Relaxed structures from a DFT study of interstitial H in amorphous InGaZnO4 of low density (4.75 g/cm³)

They can include metastable forms and reference structures, such as a clean host or a free molecule. Learned potentials proposed many of the starting structures, and made any amorphous part.

A periodic cell (Ga24HIn24O96Zn24, charge +1), relaxed in HSE06:
169
Lattice="13.7055 0 0 0 13.7055 0 0 0 13.7055" pbc="T T T"
O 2.19 12.716 0.017
In 6.938 1.478 0.071
Zn 12.068 11.433 0.061
O 7.491 8.235 0.168
Zn 1.064 10.916 0.268
O 13.092 1.02 0.38
Ga 7.626 6.41 0.378
Ga 3.108 8.321 0.392
O 4.849 7.996 0.688
O 10.301 11.549 0.738
In 3.962 11.462 0.809
O 8.541 0.512 0.949
Ga 10.366 7.506 0.857
Zn 3.71 2.085 0.999
O 6.294 5.265 0.962
O 11.783 6.31 0.953
O 5.848 10.664 1.014
In 10.325 4.431 1.115
In 0.048 6.895 1.127
O 2.487 9.96 1.164
O 5.545 2.331 1.254
O 9.168 6.146 1.278
O 2.126 7.088 1.279
In 1.013 0.151 1.396
O 13.498 12.037 1.403
Ga 6.393 8.955 1.553
Zn 12.218 1.946 1.758
O 8.736 3.149 1.885
Zn 5.004 6.455 1.914
O 2.232 1.705 2.083
Zn 6.771 3.726 2.087
O 10.579 8.693 2.174
O 11.797 3.697 2.287
O 13.477 8.64 2.289
In 9.722 10.569 2.381
Ga 9.14 1.457 2.506
O 7.812 9.802 2.567
O 3.888 12.348 2.677
O 10.861 0.932 2.808
O 0.586 5.657 2.798
O 3.824 5.353 2.95
Zn 1.562 9.126 2.896
Ga 2.293 6.304 3.029
O 6.03 7.765 3.007
Ga 12.013 8.751 3.39
In 13.272 11.808 3.467
O 1.212 13.364 3.501
O 13.318 1.883 3.574
In 13.308 4.102 3.681
O 11.585 10.594 3.667
Ga 2.486 12.042 3.832
O 6.348 3.832 3.916
O 2.531 7.871 3.948
O 1.266 10.716 3.939
In 1.723 1.642 4.101
O 8.389 1.171 4.191
O 9.028 11.557 4.155
Zn 5.093 12.75 4.171
Ga 7.566 10.328 4.279
Ga 11.884 0.998 4.386
Zn 4.86 4.852 4.483
O 1.371 3.578 4.74
Ga 5.932 7.895 4.827
O 12.257 12.977 4.831
O 5.792 0.725 4.921
O 6.487 11.678 4.94
O 11.86 8.06 5.008
Zn 10.749 11.768 5.096
In 7.23 2.642 5.224
O 12.158 4.904 5.195
O 3.405 12.44 5.338
In 7.931 13.17 5.278
O 7.312 8.998 5.472
O 5.722 6.279 5.668
O 4.665 8.973 5.654
O 11.365 1.812 5.934
O 2.918 1.76 5.955
In 12.882 6.716 6.023
In 2.744 8.283 6.017
In 10.702 3.797 6.051
O 3.88 4.454 6.151
O 1.199 6.871 6.21
Ga 4.674 1.168 6.285
Ga 2.309 3.573 6.311
O 8.709 3.442 6.441
O 9.776 12.702 6.496
Zn 6.008 9.941 6.727
Ga 3.065 11.613 6.915
O 5.947 2.422 7.015
O 2.061 10.012 7.041
Ga 4.653 5.86 7.093
Zn 10.785 0.515 7.31
O 7.275 13.406 7.344
O 4.476 0.034 7.707
O 3.426 7.048 7.702
O 4.654 11.081 7.691
O 1.43 4.086 7.818
O 10.692 4.8 7.862
Zn 8.739 12.001 7.949
Zn 7.588 1.407 8.146
O 13.073 6.482 8.089
O 7.176 10.812 8.101
Ga 5.881 12.405 8.142
In 1.489 6.174 8.182
O 1.981 12.415 8.214
O 9.499 1.54 8.394
Zn 9.304 3.586 8.438
Ga 5.401 3.188 8.637
O 5.213 5.009 8.666
In 2.749 0.64 8.752
O 0.824 1.327 8.916
In 1.418 10.501 8.97
H 4.033 10.584 9.011
Zn 0.283 3.128 9.068
Ga 11.858 5.549 9.063
O 11.615 13.486 9.061
O 3.914 2.378 9.361
O 6.836 2.491 9.611
Zn 13.566 13.511 9.581
O 9.193 11.707 9.783
Zn 7.832 10.228 9.881
O 3.492 10.516 9.866
O 13.383 11.453 9.91
O 12.644 4.127 9.969
O 5.969 12.671 9.98
Zn 10.272 0.965 10.079
O 2.146 6.101 10.167
O 0.776 8.952 10.213
In 11.184 11.747 10.176
O 9.437 3.598 10.336
In 4.144 5.72 10.361
O 11.268 6.655 10.445
O 8.684 8.507 10.379
O 11.438 9.718 10.713
O 3.18 0.058 10.785
O 5.19 7.399 10.854
Ga 10.369 8.221 10.947
Zn 4.278 12.205 10.875
Ga 8.061 2.689 11.03
Ga 13.239 9.925 11.105
O 8.562 0.828 11.224
Zn 11.214 3.473 11.191
Ga 7.056 13.45 11.198
In 4.345 9.243 11.323
O 6.445 9.779 11.299
In 4.324 2.078 11.392
Zn 1.373 7.401 11.396
O 11.434 1.606 11.462
O 0.383 0.095 11.579
O 4.673 4.144 11.621
In 7.145 7.814 11.606
O 5.809 0.773 12.162
Ga 2.076 0.217 12.255
O 7.505 5.949 12.297
O 2.741 8.466 12.33
O 11.33 12.718 12.252
Ga 12.525 0.552 12.396
In 11.896 6.136 12.415
O 4.395 11.16 12.474
O 7.665 12.287 12.493
O 7.449 3.116 12.664
Zn 6.16 4.585 12.719
O 0.071 6.854 12.712
O 10.499 7.787 12.755
O 13.368 10.363 12.848
O 2.94 1.725 12.919
O 11.056 4.336 12.887
Zn 6.443 10.874 12.916
In 9.436 12.957 13.231

A periodic cell (Ga24HIn24O96Zn24, charge +1), relaxed in r2SCAN:
169
Lattice="13.7055 0 0 0 13.7055 0 0 0 13.7055" pbc="T T T"
Zn 12.09 11.431 0.028
O 2.189 12.7 0.005
In 6.935 1.465 0.091
O 7.503 8.228 0.17
Zn 1.081 10.882 0.247
O 13.079 1.016 0.353
Ga 7.622 6.4 0.396
Ga 3.128 8.318 0.387
O 4.866 7.971 0.702
O 10.329 11.574 0.697
In 3.972 11.487 0.822
Ga 10.372 7.482 0.874
O 8.546 0.489 0.962
Zn 3.71 2.07 0.992
O 6.284 5.25 0.976
O 11.787 6.272 0.965
In 10.29 4.406 1.105
In 0.048 6.935 1.112
O 5.861 10.659 1.059
O 2.502 9.958 1.177
O 5.534 2.316 1.281
O 9.157 6.138 1.317
O 2.139 7.077 1.272
In 1.009 0.14 1.378
O 13.507 12.019 1.386
Ga 6.396 8.939 1.552
Zn 12.202 1.924 1.731
O 8.7 3.133 1.906
Zn 4.992 6.439 1.932
O 2.212 1.723 2.056
Zn 6.745 3.715 2.097
O 10.604 8.696 2.162
O 11.748 3.655 2.297
O 13.496 8.699 2.263
In 9.744 10.586 2.337
Ga 9.144 1.44 2.508
O 7.857 9.754 2.547
O 3.883 12.359 2.712
O 10.864 0.892 2.797
O 0.55 5.713 2.816
Zn 1.59 9.153 2.886
O 3.808 5.339 2.964
Ga 2.28 6.312 3.031
O 6.064 7.731 3.008
Ga 12.035 8.77 3.377
In 13.273 11.809 3.462
O 1.204 13.365 3.502
O 13.311 1.884 3.556
In 13.293 4.111 3.64
O 11.569 10.609 3.663
O 6.3 3.82 3.925
O 2.536 7.884 3.939
Ga 2.478 12.049 3.876
O 1.266 10.71 3.976
In 1.713 1.662 4.079
O 9.014 11.597 4.113
O 8.415 1.184 4.212
Ga 7.597 10.319 4.237
Zn 5.073 12.727 4.213
Ga 11.883 0.996 4.377
Zn 4.833 4.869 4.505
O 1.373 3.628 4.699
Ga 5.934 7.899 4.822
O 6.482 11.634 4.947
O 12.255 12.979 4.85
O 5.827 0.688 4.965
O 11.885 8.081 4.998
Zn 10.727 11.8 5.068
In 7.278 2.685 5.22
O 12.166 4.918 5.175
In 7.905 13.173 5.282
O 3.405 12.468 5.378
O 7.323 9.014 5.469
O 4.652 9.016 5.568
O 5.713 6.29 5.678
O 2.901 1.814 5.914
O 11.362 1.802 5.934
In 12.924 6.718 5.991
In 2.755 8.293 6.016
In 10.733 3.801 6.051
Ga 4.655 1.288 6.226
O 3.894 4.441 6.193
O 1.249 6.821 6.192
Ga 2.27 3.632 6.293
O 8.728 3.481 6.459
Zn 5.952 10.104 6.545
O 9.74 12.701 6.491
O 5.993 2.448 7.019
Ga 3.119 11.6 6.97
Ga 4.661 5.872 7.124
O 2.135 10.014 7.078
Zn 10.789 0.504 7.293
O 7.278 13.324 7.429
H 8.077 9.581 7.594
O 4.848 11.256 7.569
O 4.425 0.273 7.738
O 3.441 7.071 7.727
O 1.38 4.095 7.811
O 10.708 4.79 7.876
O 7.595 10.331 7.974
Zn 8.749 12.025 7.993
Zn 7.578 1.419 8.136
O 13.073 6.509 8.075
In 1.489 6.197 8.21
O 2.017 12.467 8.21
Ga 5.69 12.722 8.174
O 9.477 1.518 8.374
Zn 9.305 3.579 8.425
Ga 5.378 3.197 8.646
O 5.258 5.027 8.686
In 2.656 0.729 8.764
O 0.708 1.344 8.885
O 11.588 13.466 9.025
Zn 0.223 3.151 9.063
Ga 11.865 5.577 9.062
In 1.524 10.507 9.053
O 3.839 2.481 9.363
O 6.769 2.411 9.648
Zn 13.557 13.465 9.561
O 9.141 11.757 9.831
O 13.383 11.447 9.906
O 12.632 4.161 10.001
Zn 7.885 10.257 10.045
O 3.354 10.607 10.007
O 6.004 12.593 9.972
Zn 10.26 0.947 10.061
O 2.13 6.08 10.194
O 0.722 8.881 10.174
In 11.181 11.74 10.177
O 9.396 3.581 10.316
In 4.14 5.716 10.383
O 11.26 6.654 10.45
O 8.68 8.492 10.418
O 11.413 9.718 10.724
O 3.221 0.116 10.765
Zn 4.196 12.15 10.805
O 5.163 7.412 10.88
Ga 8.035 2.66 11.039
Ga 10.363 8.207 10.982
Ga 13.235 9.895 11.081
O 8.579 0.803 11.245
Zn 11.175 3.472 11.162
In 4.287 9.288 11.238
Ga 7.052 13.419 11.208
O 6.44 9.796 11.301
O 11.448 1.606 11.411
In 4.332 2.069 11.381
Zn 1.37 7.417 11.398
O 0.412 0.094 11.547
O 4.691 4.135 11.639
In 7.106 7.815 11.643
Ga 2.104 0.202 12.246
O 5.824 0.763 12.162
O 11.357 12.718 12.211
O 7.512 5.933 12.31
O 2.725 8.469 12.339
Ga 12.546 0.555 12.354
In 11.902 6.097 12.415
O 4.449 11.234 12.505
O 7.677 12.249 12.485
O 7.475 3.112 12.689
Zn 6.17 4.574 12.731
O 0.067 6.859 12.703
O 10.511 7.763 12.776
O 13.378 10.345 12.83
O 2.946 1.717 12.929
O 11.019 4.301 12.872
Zn 6.411 10.88 12.936
In 9.452 12.99 13.184

A periodic cell (Ga24HIn24O96Zn24, charge +1), relaxed in HSE06:
169
Lattice="13.7055 0 0 0 13.7055 0 0 0 13.7055" pbc="T T T"
Zn 12.08 11.437 0.036
O 2.179 12.725 0.005
In 6.928 1.471 0.075
O 7.487 8.223 0.166
Zn 1.078 10.924 0.235
O 13.07 1.021 0.364
Ga 7.629 6.403 0.394
Ga 3.127 8.32 0.381
O 4.856 7.991 0.732
O 10.314 11.551 0.718
In 3.976 11.461 0.826
Ga 10.389 7.487 0.886
O 8.534 0.508 0.954
Zn 3.696 2.092 0.975
O 6.295 5.256 0.98
O 11.799 6.283 0.973
In 10.302 4.418 1.115
In 0.058 6.916 1.124
O 5.867 10.659 1.055
O 2.488 9.962 1.151
O 5.53 2.322 1.254
O 9.17 6.142 1.298
O 2.137 7.102 1.286
In 1 0.148 1.376
O 13.494 12.037 1.391
Ga 6.4 8.944 1.557
Zn 12.205 1.944 1.748
O 8.713 3.144 1.904
Zn 5.01 6.451 1.937
O 2.205 1.721 2.046
Zn 6.746 3.71 2.093
O 10.595 8.684 2.193
O 11.76 3.684 2.299
O 13.48 8.655 2.291
In 9.747 10.569 2.359
Ga 9.13 1.452 2.514
O 7.858 9.763 2.551
O 3.867 12.332 2.702
O 10.851 0.927 2.807
O 0.584 5.676 2.789
Zn 1.573 9.154 2.88
O 3.819 5.366 2.978
Ga 2.289 6.325 3.033
O 6.084 7.736 3.018
Ga 12.028 8.767 3.404
In 13.258 11.825 3.457
O 1.197 13.384 3.492
O 13.302 1.904 3.564
In 13.289 4.132 3.653
O 11.573 10.61 3.664
O 6.301 3.785 3.925
O 1.24 10.728 3.944
Ga 2.457 12.059 3.862
O 2.509 7.891 3.955
In 1.705 1.68 4.055
O 9.013 11.589 4.119
O 8.397 1.191 4.219
Ga 7.609 10.304 4.247
Zn 5.059 12.677 4.215
Ga 11.878 1.016 4.38
Zn 4.851 4.857 4.504
O 1.351 3.62 4.709
Ga 5.964 7.875 4.833
O 12.242 12.994 4.831
O 6.491 11.61 4.949
O 5.828 0.63 4.959
O 11.879 8.098 5.033
Zn 10.721 11.809 5.072
In 7.319 2.723 5.235
O 12.173 4.946 5.185
In 7.873 13.176 5.274
O 3.387 12.427 5.367
O 7.341 8.998 5.474
O 4.666 8.966 5.588
O 5.749 6.266 5.686
O 2.93 1.823 5.847
O 11.364 1.826 5.934
In 12.909 6.744 6.03
In 2.755 8.286 6.021
In 10.76 3.824 6.071
Ga 4.667 1.276 6.196
O 3.89 4.448 6.18
O 1.225 6.854 6.213
Ga 2.282 3.62 6.277
O 8.756 3.532 6.444
Zn 5.944 10.083 6.549
O 9.717 12.717 6.482
O 5.999 2.438 6.991
Ga 3.113 11.584 6.968
Ga 4.672 5.864 7.114
O 2.137 9.999 7.088
Zn 10.771 0.515 7.289
O 7.268 13.311 7.433
H 8.067 9.552 7.551
O 4.846 11.261 7.557
O 4.409 0.274 7.713
O 3.441 7.051 7.701
O 1.403 4.088 7.8
O 10.722 4.812 7.884
O 7.598 10.29 7.961
Zn 8.737 11.993 7.97
Zn 7.59 1.393 8.149
O 13.089 6.499 8.096
In 1.503 6.181 8.195
O 2.03 12.446 8.218
Ga 5.672 12.728 8.171
O 9.484 1.554 8.362
Zn 9.31 3.613 8.433
Ga 5.382 3.183 8.626
O 5.239 5.009 8.677
In 2.667 0.699 8.783
O 0.735 1.333 8.888
O 11.57 13.465 9.039
Zn 0.249 3.147 9.059
Ga 11.881 5.574 9.083
In 1.531 10.497 9.058
O 3.865 2.446 9.366
O 6.791 2.441 9.613
Zn 13.54 13.476 9.567
O 9.158 11.71 9.801
O 13.374 11.449 9.899
O 12.64 4.145 9.995
Zn 7.906 10.208 10.02
O 3.355 10.587 10.013
O 5.975 12.622 9.97
Zn 10.252 0.962 10.059
O 2.153 6.087 10.171
O 0.726 8.901 10.195
In 11.175 11.742 10.184
O 9.403 3.584 10.325
In 4.151 5.716 10.378
O 8.693 8.456 10.434
O 11.282 6.652 10.473
O 11.413 9.724 10.729
O 3.203 0.104 10.778
O 5.181 7.409 10.848
Zn 4.182 12.138 10.819
Ga 8.032 2.665 11.022
Ga 10.38 8.203 10.994
Ga 13.232 9.915 11.08
O 8.548 0.812 11.195
Zn 11.183 3.478 11.184
In 4.301 9.274 11.223
Ga 7.031 13.434 11.204
O 6.448 9.782 11.297
O 11.434 1.61 11.423
In 4.317 2.084 11.384
Zn 1.376 7.407 11.397
O 0.386 0.107 11.56
O 4.682 4.144 11.638
In 7.106 7.806 11.637
Ga 2.082 0.22 12.244
O 5.813 0.788 12.154
O 11.321 12.729 12.233
O 7.504 5.939 12.314
O 2.772 8.424 12.325
Ga 12.523 0.564 12.371
In 11.915 6.11 12.438
O 4.443 11.215 12.514
O 7.664 12.276 12.487
O 7.462 3.104 12.669
Zn 6.17 4.574 12.734
O 0.086 6.829 12.721
O 10.54 7.779 12.792
O 13.374 10.368 12.825
O 2.927 1.74 12.909
O 11.036 4.322 12.89
Zn 6.41 10.879 12.926
In 9.43 12.956 13.225

A periodic cell (Ga24HIn24O96Zn24, charge +1), relaxed in r2SCAN:
169
Lattice="13.7055 0 0 0 13.7055 0 0 0 13.7055" pbc="T T T"
O 2.174 12.709 0.015
In 7.07 1.583 0.076
Zn 12.121 11.243 0.057
O 7.519 8.288 0.219
Zn 1.115 10.9 0.222
Ga 3.127 8.341 0.347
O 13.093 0.992 0.381
Ga 7.617 6.461 0.378
O 4.88 8.01 0.601
O 10.334 11.374 0.714
O 8.577 0.355 0.842
In 3.96 11.546 0.781
Ga 10.392 7.422 0.944
O 6.262 5.337 0.968
O 11.776 6.188 1.016
O 5.862 10.742 1.01
Zn 3.753 2.029 1.069
In 10.225 4.33 1.12
In 0.027 6.896 1.078
O 2.121 7.106 1.242
O 2.535 9.966 1.171
O 5.581 2.314 1.283
O 9.133 6.085 1.294
In 1.021 0.135 1.429
O 13.529 11.98 1.389
Ga 6.364 9.027 1.532
Zn 12.143 1.867 1.732
O 8.588 2.969 1.702
Zn 4.964 6.532 1.908
O 2.233 1.709 2.114
Zn 6.659 3.775 2.075
O 10.567 8.586 2.286
O 13.485 8.602 2.309
Ga 9.104 1.311 2.413
O 11.562 3.532 2.413
In 9.767 10.493 2.433
O 7.803 9.817 2.582
O 3.88 12.449 2.639
O 0.54 5.538 2.67
O 10.812 0.785 2.815
Zn 1.618 9.082 2.828
O 3.824 5.318 2.866
Ga 2.24 6.188 2.941
O 5.817 7.964 3.027
Ga 12.047 8.681 3.444
O 13.287 1.82 3.504
In 13.351 11.737 3.461
In 13.166 4.083 3.646
O 1.252 13.326 3.559
O 11.656 10.534 3.697
O 6.424 4.105 3.915
O 2.43 7.727 3.921
O 1.362 10.645 3.942
Ga 2.561 12.015 3.865
O 8.179 1.048 3.997
In 1.662 1.667 4.119
Zn 5.113 12.976 4.069
Ga 7.471 10.469 4.223
O 9.133 11.429 4.271
Ga 11.891 0.911 4.359
Zn 4.833 4.995 4.473
O 5.371 1.068 4.711
O 1.236 3.631 4.712
O 6.582 11.98 4.747
Ga 5.603 8.183 4.822
O 12.34 12.916 4.852
In 6.979 2.526 5.008
O 11.796 8.034 5.067
O 11.945 4.815 5.176
Zn 10.875 11.665 5.173
In 8.225 13.156 5.306
O 4.242 9.3 5.439
O 3.561 12.306 5.351
O 7.075 9.168 5.461
O 5.41 6.565 5.648
O 11.419 1.742 5.919
In 2.463 8.225 5.949
In 10.507 3.629 6.029
O 2.673 1.84 6.085
O 3.736 4.553 6.072
In 12.66 6.578 6.092
Ga 4.471 1.373 6.249
O 0.983 6.825 6.243
O 8.577 2.941 6.315
Ga 2.136 3.71 6.303
Ga 3.828 10.834 6.422
O 9.953 12.741 6.54
O 5.788 2.561 6.903
O 2.223 10.078 7.045
Ga 4.455 5.935 7.091
Zn 6.816 10.026 7.106
O 7.394 13.559 7.31
Zn 11.107 0.478 7.383
H 1.454 12.687 7.434
O 5.288 11.152 7.473
O 4.387 0.176 7.651
O 3.245 7.157 7.69
Zn 7.896 1.731 7.814
O 1.304 4.226 7.827
O 10.634 4.736 7.828
Ga 5.838 12.802 8.048
Zn 8.94 12.264 8.122
O 12.896 6.511 8.165
In 1.328 6.309 8.287
O 7.965 10.67 8.367
O 1.645 12.675 8.382
O 9.751 1.465 8.496
Ga 5.488 3.278 8.588
O 5.146 5.098 8.607
In 2.78 0.88 8.795
Zn 9.851 3.348 8.798
O 0.875 1.536 9.036
In 1.615 10.498 8.997
O 11.928 13.363 8.952
Zn 0.243 3.273 9.138
Ga 11.718 5.544 9.136
O 4.05 2.484 9.428
O 7.04 2.649 9.393
Zn 0.067 13.537 9.557
O 3.45 10.684 9.877
O 6.013 12.775 9.884
O 12.514 4.118 10.035
O 13.59 11.307 10.041
O 9.503 12.256 9.988
O 0.846 8.76 10.083
Zn 10.162 0.542 10.182
O 2.084 6.002 10.209
In 11.481 11.678 10.168
Zn 7.989 10.519 10.264
In 4.112 5.737 10.361
O 11.125 6.606 10.522
O 9.515 3.716 10.582
O 8.728 8.732 10.667
O 11.55 9.638 10.719
Zn 4.275 12.217 10.729
O 3.244 0.153 10.768
O 5.127 7.454 10.83
Ga 8.044 2.768 10.979
Ga 10.394 8.241 11.086
Ga 13.386 9.731 11.105
In 4.247 9.338 11.194
Ga 7.039 13.502 11.199
O 8.488 0.935 11.289
Zn 11.259 3.244 11.338
O 6.363 9.851 11.283
O 11.406 1.374 11.429
Zn 1.39 7.337 11.43
In 4.379 2.113 11.48
O 0.452 0.07 11.564
In 7.066 7.915 11.646
O 4.612 4.205 11.675
O 7.767 12.104 12.215
Ga 2.14 0.213 12.257
O 5.829 0.744 12.254
O 7.474 6.029 12.289
O 2.689 8.511 12.305
O 11.467 12.553 12.299
Ga 12.576 0.424 12.406
In 11.853 6.01 12.441
O 4.398 11.296 12.452
O 7.303 3.204 12.563
Zn 6.092 4.71 12.724
O 0.026 6.799 12.676
O 10.582 7.747 12.863
O 13.447 10.153 12.881
Zn 6.362 10.948 12.891
O 2.979 1.704 12.989
O 11.173 4.153 13
In 9.486 12.769 13.152

A periodic cell (Ga24HIn24O96Zn24, charge +1), relaxed in HSE06:
169
Lattice="13.7055 0 0 0 13.7055 0 0 0 13.7055" pbc="T T T"
O 2.18 12.72 0.011
In 7.021 1.538 0.051
Zn 12.118 11.28 0.071
O 7.503 8.272 0.207
Zn 1.111 10.913 0.218
Ga 3.128 8.332 0.344
O 13.103 0.984 0.392
Ga 7.623 6.451 0.377
O 4.873 8.007 0.618
O 8.576 0.417 0.846
O 10.335 11.41 0.755
In 3.963 11.519 0.78
Ga 10.401 7.44 0.933
O 6.277 5.33 0.98
O 11.784 6.216 1.013
O 5.856 10.725 1.011
Zn 3.743 2.048 1.059
In 10.261 4.359 1.132
In 0.037 6.877 1.094
O 2.529 9.961 1.148
O 5.584 2.304 1.274
O 9.152 6.1 1.273
O 2.119 7.119 1.26
In 1.03 0.128 1.425
O 13.537 11.989 1.402
Ga 6.368 9.018 1.531
Zn 12.172 1.88 1.751
O 8.642 3.027 1.756
Zn 4.978 6.527 1.913
O 2.228 1.701 2.107
Zn 6.705 3.759 2.07
O 10.576 8.599 2.276
O 13.481 8.572 2.327
Ga 9.108 1.354 2.426
O 11.627 3.574 2.384
In 9.778 10.491 2.446
O 7.818 9.822 2.566
O 3.879 12.435 2.625
O 0.556 5.534 2.678
O 10.814 0.834 2.826
Zn 1.607 9.082 2.829
O 3.824 5.338 2.882
Ga 2.244 6.203 2.953
O 5.832 7.963 3.032
O 13.285 1.835 3.532
Ga 12.043 8.68 3.45
In 13.351 11.749 3.465
O 1.258 13.337 3.553
In 13.171 4.104 3.67
O 11.674 10.534 3.701
O 6.417 4.059 3.912
O 2.417 7.736 3.939
O 1.357 10.663 3.921
Ga 2.56 12.024 3.854
O 8.195 1.045 4.013
In 1.653 1.679 4.099
Zn 5.122 12.952 4.063
Ga 7.489 10.448 4.213
O 9.145 11.412 4.275
Ga 11.888 0.926 4.371
Zn 4.848 4.977 4.472
O 5.409 1.033 4.734
O 1.237 3.631 4.709
O 6.605 11.961 4.727
Ga 5.615 8.16 4.825
O 12.332 12.924 4.837
In 6.991 2.514 5.019
O 11.766 8.026 5.066
O 11.947 4.822 5.197
Zn 10.882 11.661 5.184
O 3.573 12.268 5.334
In 8.223 13.141 5.295
O 7.082 9.153 5.444
O 4.257 9.262 5.476
O 5.439 6.545 5.654
O 11.416 1.76 5.925
O 2.691 1.839 6.027
In 2.459 8.22 5.961
In 10.513 3.639 6.054
O 3.741 4.549 6.067
In 12.637 6.599 6.107
Ga 4.474 1.363 6.24
O 8.581 2.957 6.315
Ga 2.151 3.694 6.286
O 0.949 6.869 6.258
Ga 3.829 10.812 6.421
O 9.939 12.754 6.532
O 5.782 2.55 6.905
Ga 4.465 5.923 7.082
Zn 6.797 10.01 7.087
O 2.229 10.067 7.062
O 7.383 13.542 7.304
Zn 11.075 0.502 7.393
H 1.47 12.664 7.444
O 5.289 11.151 7.467
O 4.371 0.173 7.647
O 3.237 7.128 7.661
Zn 7.89 1.716 7.807
O 1.316 4.206 7.808
O 10.601 4.755 7.835
Ga 5.823 12.804 8.044
Zn 8.932 12.255 8.119
O 12.901 6.477 8.162
In 1.331 6.276 8.259
O 8.021 10.612 8.3
O 1.649 12.656 8.389
O 9.741 1.508 8.5
Ga 5.49 3.276 8.586
O 5.126 5.088 8.61
In 2.79 0.854 8.822
Zn 9.74 3.41 8.805
O 0.896 1.516 9.022
In 1.613 10.494 9.009
O 11.899 13.382 8.973
Zn 0.247 3.252 9.117
Ga 11.719 5.526 9.137
O 4.073 2.452 9.434
O 7.063 2.698 9.373
Zn 0.054 13.532 9.55
O 3.443 10.667 9.892
O 6.018 12.753 9.878
O 12.509 4.091 10.008
O 13.556 11.322 10.015
O 9.481 12.255 9.984
O 0.83 8.797 10.112
Zn 10.155 0.571 10.181
O 2.099 6.029 10.18
Zn 7.969 10.399 10.168
In 11.451 11.701 10.18
In 4.114 5.751 10.36
O 11.161 6.605 10.526
O 9.493 3.728 10.609
O 8.723 8.649 10.635
O 11.523 9.658 10.714
Zn 4.274 12.206 10.744
O 3.232 0.135 10.778
O 5.141 7.462 10.804
Ga 8.026 2.772 10.989
Ga 10.403 8.229 11.07
Ga 13.356 9.77 11.098
In 4.263 9.333 11.193
Ga 7.04 13.493 11.19
O 8.461 0.947 11.254
Zn 11.249 3.264 11.344
O 6.393 9.837 11.285
Zn 1.385 7.346 11.421
O 11.386 1.392 11.459
In 4.366 2.131 11.48
O 0.437 0.087 11.57
In 7.064 7.889 11.645
O 4.599 4.218 11.669
O 5.806 0.749 12.215
Ga 2.125 0.225 12.256
O 7.455 6.016 12.296
O 2.731 8.473 12.296
O 7.742 12.182 12.309
O 11.437 12.58 12.318
Ga 12.566 0.444 12.415
In 11.87 6.034 12.452
O 4.409 11.267 12.458
O 7.27 3.173 12.572
Zn 6.081 4.694 12.744
O 0.047 6.781 12.697
O 10.595 7.763 12.853
O 13.433 10.196 12.868
Zn 6.38 10.942 12.893
O 2.97 1.721 12.972
O 11.176 4.194 13
In 9.478 12.786 13.202
